Relaxed structures: Sr2AsCl

Films of Sr2AsCl were cut with (10-10) or (11-20) faces. Each has the bulk's composition, and bare surfaces. Indices refer to the conventional cell of the ordered crystal (R-3m). On the cubic axes of the simpler crystal in which Cl and As aren't told apart, (10-10) is of the type {211} and (11-20) is of the type {110}. The in-plane lattice was held at the bulk's, and all atoms relaxed.

Sr2AsCl (R-3m), relaxed in PBEsol+D3(BJ) (SIESTA):
{"group": "R-3m", "cell": {"a": 4.427, "c": 20.363}, "sites": [["As", "3a", 0, 0, 0], ["Cl", "3b", 0, 0, 0.5], ["Sr", "6c", 0, 0, 0.2562]]}

The (10-10) surface of Sr2AsCl (R-3m), 7.7 Å film, relaxed in r2SCAN (our DFT code):
24
Lattice="4.5124 0 0 0 21.2951 0 0 0 19.433" pbc="T T F"
Cl 2.256 2.535 4.902
Sr 0 1.56 6.34
Sr 2.256 9.893 6.71
Sr 2.256 18.653 6.807
As 2.256 12.694 7.68
As 2.256 21.264 7.972
Cl 0 3.99 8.063
As 0 8.389 8.056
Cl 0 17.346 8.162
Sr 2.256 6.234 8.293
Sr 0 11.602 9.462
Sr 2.256 15.036 9.48
Sr 2.256 2.595 9.971
Sr 0 20.456 9.953
Sr 0 7.963 11.14
Cl 2.256 18.146 11.271
As 2.256 5.808 11.377
Cl 2.256 10.207 11.37
As 0 14.228 11.461
As 0 1.503 11.753
Sr 0 16.839 12.626
Sr 0 4.304 12.723
Sr 2.256 12.637 13.093
Cl 0 11.661 14.531

The (10-10) surface of Sr2AsCl (R-3m), 7.7 Å film, relaxed in PBEsol (our DFT code):
24
Lattice="4.4569 0 0 0 20.9937 0 0 0 19.433" pbc="T T F"
Cl 2.228 2.433 4.921
Sr 0 1.529 6.378
Sr 2.228 9.759 6.722
Sr 2.228 18.405 6.809
As 2.228 12.535 7.684
As 2.228 20.973 8.011
Cl 0 3.939 8.079
As 0 8.281 8.081
Cl 0 17.123 8.175
Sr 2.228 6.141 8.304
Sr 0 11.435 9.467
Sr 2.228 14.862 9.48
Sr 2.228 2.56 9.966
Sr 0 20.128 9.953
Sr 0 7.855 11.129
Cl 2.228 17.866 11.258
As 2.228 5.715 11.352
Cl 2.228 10.057 11.354
As 0 14.016 11.421
As 0 1.46 11.749
Sr 0 16.584 12.624
Sr 0 4.237 12.711
Sr 2.228 12.467 13.055
Cl 0 11.563 14.512

The (11-20) surface of Sr2AsCl (R-3m), 11.1 Å film, relaxed in r2SCAN (our DFT code):
20
Lattice="7.5613 0.0046 0 -2.6973 7.3355 0 0 0 21.9138" pbc="T T F"
As -1.349 3.668 6.352
Sr 1.051 1.891 6.627
Sr 3.813 5.449 6.627
Cl 3.781 0.002 6.831
Sr 5.16 1.912 8.633
Sr -0.296 5.428 8.633
As 0 0 8.66
Cl 2.432 3.67 8.704
Cl 3.781 0.002 10.957
Sr 1.023 1.758 10.957
As -1.349 3.668 10.957
Sr 3.841 5.582 10.957
Cl 2.432 3.67 13.21
As 0 0 13.254
Sr 5.16 1.912 13.281
Sr -0.296 5.428 13.281
Cl 3.781 0.002 15.083
Sr 1.051 1.891 15.287
Sr 3.813 5.449 15.287
As -1.349 3.668 15.561

The (11-20) surface of Sr2AsCl (R-3m), 11.1 Å film, relaxed in PBEsol (our DFT code):
20
Lattice="7.456 0 0 -2.6642 7.2453 0 0 0 21.9138" pbc="T T F"
As -1.332 3.623 6.402
Sr 1.052 1.864 6.673
Sr 3.74 5.381 6.673
Cl 3.728 0 6.856
As 0 0 8.691
Sr 5.073 1.883 8.661
Cl 2.396 3.623 8.729
Sr -0.282 5.362 8.661
Cl 3.728 0 10.957
Sr 1.024 1.741 10.957
As -1.332 3.623 10.957
Sr 3.768 5.504 10.957
As 0 0 13.223
Cl 2.396 3.623 13.185
Sr 5.073 1.883 13.253
Sr -0.282 5.362 13.253
Cl 3.728 0 15.058
Sr 1.052 1.864 15.241
Sr 3.74 5.381 15.241
As -1.332 3.623 15.512

The (11-20) surface of Sr2AsCl (R-3m), 11.1 Å film, relaxed in PBEsol+D3(BJ) (SIESTA):
20
Lattice="7.254 -0.0553 0 -2.6457 7.1952 0 0 0 21.9138" pbc="T T F"
As -1.323 3.598 6.378
Sr 1.044 1.836 6.659
Sr 3.564 5.304 6.659
Cl 3.627 -0.028 6.768
As 0 0 8.701
Sr 4.895 1.829 8.669
Sr -0.287 5.311 8.669
Cl 2.304 3.57 8.775
Cl 3.627 -0.028 10.957
Sr 1.02 1.727 10.957
As -1.323 3.598 10.957
Sr 3.588 5.413 10.957
Cl 2.304 3.57 13.139
As 0 0 13.212
Sr 4.895 1.829 13.245
Sr -0.287 5.311 13.245
Cl 3.627 -0.028 15.146
Sr 1.044 1.836 15.255
Sr 3.564 5.304 15.255
As -1.323 3.598 15.536
